Relaxed crystal structures

Na6MnN3 (P63/mcm), relaxed in r2SCAN:
{"group": "P6_3/mcm", "cell": {"a": 6.133, "c": 12.931}, "sites": [["Na", "12k", 0.6067, 0, 0.1396], ["Mn", "2a", 0, 0, 0.25], ["N", "6g", 0.2719, 0, 0.25]]}

K9Mn2N6 (P-62m), relaxed in r2SCAN:
{"group": "P-62m", "cell": {"a": 6.676, "c": 11.491}, "sites": [["K", "3f", 0.5712, 0, 0], ["K", "6i", 0.6211, 0, 0.3001], ["Mn", "2e", 0, 0, 0.1339], ["N", "6i", 0.245, 0, 0.1599]]}

K3MnN3 (C2/m), relaxed in r2SCAN:
{"group": "C2/m", "cell": {"a": 7.203, "b": 11.054, "c": 6.415, "beta": 104.58}, "sites": [["K", "4g", 0, 0.2723, 0], ["K", "4h", 0, 0.1775, 0.5], ["K", "4i", 0.619, 0, 0.3466], ["Mn", "4i", 0.1533, 0, 0.1375], ["N", "4i", 0.0932, 0, 0.8414], ["N", "8j", 0.2676, 0.1232, 0.2483]]}

K4MnN3 (C2/m), relaxed in r2SCAN:
{"group": "C2/m", "cell": {"a": 6.832, "b": 10.898, "c": 11.246, "beta": 87.2}, "sites": [["K", "4g", 0, 0.3262, 0], ["K", "8j", 0.7966, 0.1658, 0.2497], ["K", "4i", 0.268, 0, 0.3492], ["Mn", "4i", 0.0948, 0, 0.0865], ["N", "4i", 0.1702, 0, 0.9296], ["N", "8j", 0.1616, 0.126, 0.1558]]}

K4MnN3 (P-1), relaxed in r2SCAN:
{"group": "P-1", "cell": {"a": 6.793, "b": 6.461, "c": 11.355, "alpha": 84.66, "beta": 87.33, "gamma": 122.32}, "sites": [["K", "2i", 0.3296, 0.6515, 0.001], ["K", "2i", 0.92, 0.2566, 0.2453], ["K", "2i", 0.5931, 0.5948, 0.2538], ["K", "2i", 0.2122, 0.8962, 0.3511], ["Mn", "2i", 0.0817, 0.974, 0.0868], ["N", "2i", 0.1843, 0.0255, 0.9301], ["N", "2i", 0.2628, 0.2048, 0.1577], ["N", "2i", 0.0134, 0.7025, 0.1551]]}

K4MnN3 (P-31m), relaxed in r2SCAN:
{"group": "P-31m", "cell": {"a": 6.5, "c": 11.052}, "sites": [["K", "2c", "1/3", "2/3", 0], ["K", "6k", 0.6177, 0, 0.2925], ["Mn", "2e", 0, 0, 0.1142], ["N", "6k", 0.2444, 0, 0.153]]}

Na4MnN3 (C2/m), relaxed in r2SCAN:
{"group": "C2/m", "cell": {"a": 6.093, "b": 10.046, "c": 9.526, "beta": 83.64}, "sites": [["Na", "4g", 0, 0.3239, 0], ["Na", "8j", 0.7917, 0.1664, 0.2708], ["Na", "4i", 0.2978, 0, 0.3558], ["Mn", "4i", 0.101, 0, 0.098], ["N", "4i", 0.1962, 0, 0.9119], ["N", "8j", 0.1725, 0.1381, 0.1755]]}
